Relaxed structures: C2/m Ga2O3(100) on P42/mnm ZnF2(101)

3 cells of Ga2O3(100) on 2 of ZnF2(101), with [001] along [10-1]; the film is strained by +2.7% and −3.0% in the plane and +0.3% along its normal. The learned potential PET-MAD placed the film on the substrate, for up to three pairs of terminations. DFT then relaxed up to 6 Å on each side of the interface, with the rest of the substrate held and the rest of the film rigid, and the same atoms of each slab alone.

The strained slab of C2/m Ga2O3(100) alone (48 Ga and 72 O atoms), relaxed in r2SCAN+rVV10:
120
Lattice="0 5.6338 0 -9.3659 0 0 0 0 35.84" pbc="T T F"
O -8.281 3.016 6.959
O -5.159 3.016 6.958
O -2.037 3.016 6.958
O -8.281 5.466 6.978
O -5.16 5.466 6.978
O -2.038 5.466 6.978
Ga -6.72 4.238 7.207
Ga -3.598 4.238 7.207
Ga -0.476 4.238 7.207
Ga -8.281 1.429 7.899
Ga -5.159 1.429 7.899
Ga -2.037 1.429 7.899
O -6.72 1.443 8.923
O -3.598 1.443 8.923
O -0.476 1.443 8.923
O -6.72 4.219 9.095
O -3.598 4.219 9.095
O -0.476 4.219 9.095
Ga -8.281 4.247 10.067
Ga -5.159 4.247 10.067
Ga -2.037 4.247 10.066
Ga -6.72 1.333 10.878
Ga -3.598 1.333 10.878
Ga -0.476 1.333 10.878
O -8.281 0.183 10.964
O -5.159 0.183 10.964
O -2.037 0.183 10.964
O -8.281 2.701 11.058
O -5.16 2.701 11.058
O -2.038 2.701 11.058
O -6.72 1.565 12.869
O -3.598 1.565 12.869
O -0.476 1.565 12.869
Ga -8.281 2.942 13.029
Ga -5.159 2.942 13.029
Ga -2.037 2.942 13.029
O -6.72 4.106 12.988
O -3.598 4.106 12.988
O -0.476 4.106 12.988
Ga -6.72 0.037 13.916
Ga -3.598 0.037 13.916
Ga -0.476 0.037 13.916
O -8.281 0.069 14.915
O -5.159 0.069 14.915
O -2.037 0.069 14.915
O -8.28 2.793 14.965
O -5.158 2.793 14.965
O -2.036 2.793 14.965
Ga -6.719 2.825 15.964
Ga -3.597 2.825 15.964
Ga -0.475 2.825 15.964
Ga -8.28 5.554 16.849
Ga -5.158 5.554 16.849
Ga -2.036 5.554 16.849
O -6.719 4.391 16.893
O -3.597 4.391 16.893
O -0.475 4.391 16.893
O -6.719 1.295 17.009
O -3.597 1.295 17.009
O -0.475 1.295 17.009
O -8.281 0.151 18.831
O -5.159 0.151 18.831
O -2.037 0.151 18.831
O -8.281 2.691 18.949
O -5.159 2.691 18.949
O -2.037 2.691 18.949
Ga -6.72 1.527 18.991
Ga -3.598 1.527 18.991
Ga -0.476 1.527 18.991
Ga -8.281 4.257 19.878
Ga -5.159 4.257 19.878
Ga -2.037 4.257 19.878
O -6.719 1.379 20.926
O -3.597 1.379 20.926
O -0.475 1.379 20.926
O -6.72 4.289 20.876
O -3.598 4.289 20.876
O -0.476 4.289 20.876
Ga -8.28 1.411 21.926
Ga -5.158 1.411 21.926
Ga -2.036 1.411 21.926
Ga -6.719 4.139 22.811
Ga -3.597 4.139 22.811
Ga -0.475 4.139 22.811
O -8.28 2.977 22.854
O -5.158 2.977 22.854
O -2.036 2.977 22.854
O -8.28 5.515 22.971
O -5.158 5.515 22.971
O -2.036 5.515 22.971
O -6.72 4.383 24.78
O -3.598 4.383 24.78
O -0.476 4.383 24.78
O -6.721 1.265 24.867
O -3.599 1.265 24.867
O -0.477 1.265 24.867
Ga -8.282 0.115 24.97
Ga -5.16 0.115 24.97
Ga -2.038 0.115 24.97
Ga -6.719 2.835 25.764
Ga -3.597 2.835 25.764
Ga -0.475 2.835 25.764
O -8.28 2.862 26.738
O -5.158 2.862 26.738
O -2.036 2.862 26.738
O -8.279 0.006 26.924
O -5.157 0.006 26.924
O -2.035 0.006 26.924
Ga -6.718 0.019 27.952
Ga -3.596 0.019 27.952
Ga -0.474 0.019 27.952
Ga -8.281 2.845 28.628
Ga -5.159 2.845 28.628
Ga -2.037 2.845 28.628
O -6.717 1.619 28.868
O -3.595 1.619 28.868
O -0.474 1.619 28.868
O -6.721 4.065 28.89
O -3.599 4.065 28.89
O -0.477 4.065 28.89
